Relaxed structures: CaNiSi3

In CaNiSi3, every Ni atom was replaced by Ru, Pd or Pt. Each began in the structure of CaNiSi3, and the atoms and the lattice relaxed within its symmetry.

CaNiSi3 (Cmmm), relaxed in PBEsol (our DFT code):
{"group": "Cmmm", "cell": {"a": 3.879, "b": 21.218, "c": 3.976}, "sites": [["Ca", "4i", 0, 0.1673, 0], ["Ni", "4j", 0, 0.3906, 0.5], ["Si", "4i", 0, 0.4446, 0], ["Si", "4j", 0, 0.0552, 0.5], ["Si", "4j", 0, 0.2829, 0.5]]}

CaNiSi3 (Cmmm), relaxed in TM (VASP):
{"group": "Cmmm", "cell": {"a": 3.865, "b": 21.281, "c": 3.963}, "sites": [["Ca", "4i", 0, 0.167, 0], ["Ni", "4j", 0, 0.3905, 0.5], ["Si", "4i", 0, 0.445, 0], ["Si", "4j", 0, 0.0547, 0.5], ["Si", "4j", 0, 0.2825, 0.5]]}

CaNiSi3 (Cmmm), relaxed in HSE06 (our DFT code):
{"group": "Cmmm", "cell": {"a": 3.888, "b": 21.324, "c": 4.001}, "sites": [["Ca", "4i", 0, 0.1667, 0], ["Ni", "4j", 0, 0.3914, 0.5], ["Si", "4i", 0, 0.4449, 0], ["Si", "4j", 0, 0.0548, 0.5], ["Si", "4j", 0, 0.2826, 0.5]]}

CaRuSi3 (Cmmm), unstable to distortion according to a learned potential, relaxed in PBEsol (our DFT code):
{"group": "Cmmm", "cell": {"a": 3.898, "b": 21.982, "c": 4.158}, "sites": [["Ca", "4i", 0, 0.1705, 0], ["Ru", "4j", 0, 0.3918, 0.5], ["Si", "4i", 0, 0.4462, 0], ["Si", "4j", 0, 0.053, 0.5], ["Si", "4j", 0, 0.2824, 0.5]]}

CaRuSi3 (Cmmm), unstable to distortion according to a learned potential, relaxed in HSE06 (our DFT code):
{"group": "Cmmm", "cell": {"a": 3.888, "b": 22.008, "c": 4.2}, "sites": [["Ca", "4i", 0, 0.1705, 0], ["Ru", "4j", 0, 0.3926, 0.5], ["Si", "4i", 0, 0.4463, 0], ["Si", "4j", 0, 0.0529, 0.5], ["Si", "4j", 0, 0.2826, 0.5]]}

CaPdSi3 (Cmmm), unstable to distortion according to a learned potential, relaxed in PBEsol (our DFT code):
{"group": "Cmmm", "cell": {"a": 3.954, "b": 22.114, "c": 4.106}, "sites": [["Ca", "4i", 0, 0.1684, 0], ["Pd", "4j", 0, 0.3887, 0.5], ["Si", "4i", 0, 0.4472, 0], ["Si", "4j", 0, 0.0522, 0.5], ["Si", "4j", 0, 0.2801, 0.5]]}

CaPdSi3 (Cmmm), unstable to distortion according to a learned potential, relaxed in HSE06 (our DFT code):
{"group": "Cmmm", "cell": {"a": 3.959, "b": 22.208, "c": 4.146}, "sites": [["Ca", "4i", 0, 0.1677, 0], ["Pd", "4j", 0, 0.3895, 0.5], ["Si", "4i", 0, 0.4476, 0], ["Si", "4j", 0, 0.0519, 0.5], ["Si", "4j", 0, 0.2799, 0.5]]}

CaPtSi3 (Cmmm), unstable to distortion according to a learned potential, relaxed in PBEsol (our DFT code):
{"group": "Cmmm", "cell": {"a": 4.041, "b": 21.754, "c": 4.125}, "sites": [["Ca", "4i", 0, 0.1691, 0], ["Pt", "4j", 0, 0.3893, 0.5], ["Si", "4i", 0, 0.4465, 0], ["Si", "4j", 0, 0.0532, 0.5], ["Si", "4j", 0, 0.28, 0.5]]}

CaPtSi3 (Cmmm), unstable to distortion according to a learned potential, relaxed in TM (VASP):
{"group": "Cmmm", "cell": {"a": 4.015, "b": 21.816, "c": 4.109}, "sites": [["Ca", "4i", 0, 0.1688, 0], ["Pt", "4j", 0, 0.389, 0.5], ["Si", "4i", 0, 0.4469, 0], ["Si", "4j", 0, 0.0527, 0.5], ["Si", "4j", 0, 0.2797, 0.5]]}

CaPtSi3 (Cmmm), unstable to distortion according to a learned potential, relaxed in HSE06 (our DFT code):
{"group": "Cmmm", "cell": {"a": 4.037, "b": 21.8, "c": 4.171}, "sites": [["Ca", "4i", 0, 0.168, 0], ["Pt", "4j", 0, 0.3903, 0.5], ["Si", "4i", 0, 0.4467, 0], ["Si", "4j", 0, 0.0528, 0.5], ["Si", "4j", 0, 0.2806, 0.5]]}

CaPdSi3 (Cmmm), held on the lattice of CaNiSi3, relaxed in r2SCAN (our DFT code):
{"group": "Cmmm", "cell": {"a": 3.903, "b": 21.268, "c": 4.018}, "sites": [["Ca", "4i", 0, 0.1692, 0], ["Pd", "4j", 0, 0.3879, 0.5], ["Si", "4i", 0, 0.4468, 0], ["Si", "4j", 0, 0.0528, 0.5], ["Si", "4j", 0, 0.2791, 0.5]]}

CaPdSi3 (Cmmm), held on the lattice of CaNiSi3, relaxed in PBEsol (our DFT code):
{"group": "Cmmm", "cell": {"a": 3.879, "b": 21.218, "c": 3.976}, "sites": [["Ca", "4i", 0, 0.1697, 0], ["Pd", "4j", 0, 0.3874, 0.5], ["Si", "4i", 0, 0.4467, 0], ["Si", "4j", 0, 0.0529, 0.5], ["Si", "4j", 0, 0.2789, 0.5]]}

CaPdSi3 (Cmmm), held on the lattice of CaNiSi3, relaxed in HSE06 (our DFT code):
{"group": "Cmmm", "cell": {"a": 3.889, "b": 21.323, "c": 4.001}, "sites": [["Ca", "4i", 0, 0.1688, 0], ["Pd", "4j", 0, 0.388, 0.5], ["Si", "4i", 0, 0.4469, 0], ["Si", "4j", 0, 0.0526, 0.5], ["Si", "4j", 0, 0.2793, 0.5]]}
